Relaxed point defects in Co6AlSi (P4/mmm)

Each is one defect in a periodic cell, named by the atoms that it adds and removes. Nearby atoms may have rearranged, and its site needn't be the most stable one. Unless it was free, the lattice is the bulk crystal's, which may come from another functional.

Rh in place of one Co atom (Al8Co47RhSi8, net moment 72 μB), relaxed in r2SCAN:
64
Lattice="0 7.908 -5.6139 7.908 0 -5.6139 0 -7.908 -5.6139" pbc="T T T"
Al 3.964 0 -14.036
Co 5.874 1.973 -13.958
Co 5.931 -3.95 -12.591
Co 3.958 -1.975 -12.584
Co 1.985 0 -12.591
Co 5.933 -0.005 -12.58
Co 3.943 1.98 -12.578
Co 5.932 3.963 -12.58
Co 3.96 -3.949 -11.225
Si 1.984 -1.972 -11.224
Si 5.932 -1.978 -11.224
Co 3.956 -0.001 -11.224
Si 5.934 1.98 -11.222
Co 5.934 -3.953 -9.87
Co 3.958 -1.975 -9.867
Co 1.982 0.003 -9.87
Co 5.935 0.002 -9.869
Co 3.957 1.979 -9.868
Co 5.934 3.957 -9.868
Al 3.95 -3.949 -8.422
Al 7.904 -3.936 -8.412
Co 1.984 -1.975 -8.423
Co 5.932 -1.975 -8.423
Al 0.012 -0.014 -8.412
Al 3.965 0 -8.422
Co 5.938 1.98 -8.423
Al 3.951 3.959 -8.422
Al 7.905 3.952 -8.42
Co 5.932 5.934 -8.424
Co 2.042 1.986 -8.344
Co 0.004 -5.929 -6.975
Co 1.983 -3.95 -6.976
Co 0.004 -1.958 -6.985
Co 3.958 -1.975 -6.971
Co 1.984 -0.005 -6.966
Co 5.933 0 -6.976
Co 0.004 1.979 -6.972
Co 3.973 1.979 -6.965
Co 1.983 3.963 -6.966
Co 0.004 5.916 -6.985
Co 0.003 -3.866 -5.653
Co 0.005 7.825 -5.653
Si 2.001 -5.929 -5.632
Co 3.956 -3.949 -5.611
Si 1.985 -1.977 -5.61
Si 5.931 -1.972 -5.61
Co 0.004 0.009 -5.612
Co 3.96 -0.001 -5.611
Si 1.982 1.978 -5.609
Si 5.914 1.98 -5.633
Co 0.004 3.949 -5.612
Rh 0.004 -5.929 -4.256
Co 1.98 -3.952 -4.256
Co 0.003 -1.966 -4.253
Co 3.958 -1.975 -4.254
Co 1.982 0.002 -4.255
Co 5.936 0.002 -4.256
Co 0.004 1.979 -4.254
Co 3.959 1.98 -4.255
Co 1.981 3.956 -4.255
Co 0.004 5.924 -4.253
Co 1.984 -1.975 -2.81
Al 0.011 0.006 -2.807
Co 1.978 1.979 -2.809

Rh in place of one Al atom (Al7Co48RhSi8, net moment 75.7 μB), relaxed in r2SCAN:
64
Lattice="0 7.908 -5.6139 7.908 0 -5.6139 0 -7.908 -5.6139" pbc="T T T"
Co 5.941 -1.967 -14.035
Co 5.941 1.967 -14.035
Co 5.931 -3.948 -12.589
Co 3.96 -1.977 -12.589
Co 1.971 0 -12.583
Co 5.908 0 -12.573
Co 3.96 1.977 -12.589
Co 5.931 3.948 -12.589
Si 5.919 -1.989 -11.204
Co 0 0 -11.208
Co 3.954 0 -11.228
Si 5.919 1.989 -11.204
Co 5.931 -3.96 -9.867
Co 3.948 -1.977 -9.867
Co 2 0 -9.882
Co 5.937 0 -9.873
Co 3.948 1.977 -9.867
Co 5.931 3.96 -9.867
Co 1.979 -5.93 -8.421
Al 3.954 -3.954 -8.421
Co 1.967 -1.967 -8.421
Co 5.93 -1.979 -8.421
Rh 0 0 -8.421
Al 3.975 0 -8.421
Co 1.967 1.967 -8.421
Co 5.93 1.979 -8.421
Al 3.954 3.954 -8.421
Co 1.979 5.93 -8.421
Co 0 -5.937 -6.969
Co 1.977 -3.948 -6.975
Co 0 -2 -6.959
Co 3.948 -1.977 -6.975
Co 2 0 -6.959
Co 5.937 0 -6.969
Co 0 2 -6.959
Co 3.948 1.977 -6.975
Co 1.977 3.948 -6.975
Co 0 5.937 -6.969
Si 1.989 -5.919 -5.637
Co 0 -3.954 -5.614
Co 3.954 -3.954 -5.614
Si 1.989 -1.989 -5.59
Si 5.919 -1.989 -5.637
Co 0 0 -5.634
Co 3.954 0 -5.614
Si 1.989 1.989 -5.59
Si 5.919 1.989 -5.637
Co 0 3.954 -5.614
Co 3.954 3.954 -5.614
Si 1.989 5.919 -5.637
Co 0 -5.908 -4.268
Co 1.977 -3.96 -4.253
Co 0 -1.971 -4.259
Co 3.96 -1.977 -4.253
Co 1.971 0 -4.259
Co 5.908 0 -4.268
Co 0 1.971 -4.259
Co 3.96 1.977 -4.253
Co 1.977 3.96 -4.253
Co 0 5.908 -4.268
Al 0 -3.933 -2.807
Al 0 0 -2.807
Al 3.933 0 -2.807
Al 0 3.933 -2.807

Rh in place of one Si atom (Al8Co48RhSi7, net moment 75.6 μB), relaxed in r2SCAN:
64
Lattice="0 7.908 -5.6139 7.908 0 -5.6139 0 -7.908 -5.6139" pbc="T T T"
Co 5.935 -1.975 -14.031
Al 7.884 -0.014 -14.019
Co 5.935 1.979 -14.033
Co 5.94 -3.948 -12.574
Co 3.964 -1.973 -12.572
Co 7.906 -1.977 -12.571
Co 5.93 -0.001 -12.574
Co 4.03 1.977 -12.633
Co 5.932 3.964 -12.573
Co 7.907 5.939 -12.575
Co 3.959 -3.955 -11.226
Si 5.935 -1.975 -11.226
Co 0.04 0.037 -11.226
Co 3.923 0.039 -11.226
Rh 1.981 1.979 -11.226
Si 5.975 1.981 -11.226
Co 3.922 3.922 -11.226
Si 5.935 5.933 -11.226
Co 5.94 -3.948 -9.879
Co 3.964 -1.973 -9.881
Co 7.906 -1.977 -9.881
Co 5.93 -0.001 -9.879
Co 5.932 3.964 -9.88
Co 7.907 5.939 -9.877
Co 7.84 -5.927 -9.819
Co 1.978 -0.07 -9.819
Co 4.03 1.977 -9.82
Co 1.981 1.979 -8.462
Co 1.981 -5.929 -8.377
Al 3.986 -3.936 -8.434
Al 7.9 -3.929 -8.405
Co 1.981 -1.975 -8.419
Co 5.935 -1.975 -8.422
Al 3.97 -0.02 -8.405
Al 7.884 -0.014 -8.434
Co 5.935 1.979 -8.419
Al 3.986 3.972 -8.405
Al 7.9 3.979 -8.434
Co 1.981 5.933 -8.419
Al 3.97 7.888 -8.434
Co 1.984 -3.88 -7.019
Co 3.963 -1.98 -6.961
Co 1.979 0.015 -6.971
Co 5.938 -0.005 -6.959
Co 0.016 1.98 -6.971
Co 3.945 1.978 -6.971
Co 7.84 1.981 -7.019
Co 1.982 3.944 -6.971
Co 1.978 7.838 -7.019
Co 0.039 -3.988 -5.612
Si 1.981 -1.935 -5.612
Co 0.003 0.005 -5.612
Co 3.956 0 -5.613
Si 1.981 1.979 -5.612
Si 5.895 1.977 -5.612
Co 0.006 3.958 -5.612
Si 1.98 5.894 -5.612
Co 3.963 -1.98 -4.264
Co 1.979 0.015 -4.254
Co 5.938 -0.006 -4.266
Co 0.016 1.98 -4.254
Co 3.945 1.978 -4.254
Co 1.983 3.944 -4.254
Co 1.984 -3.88 -4.206
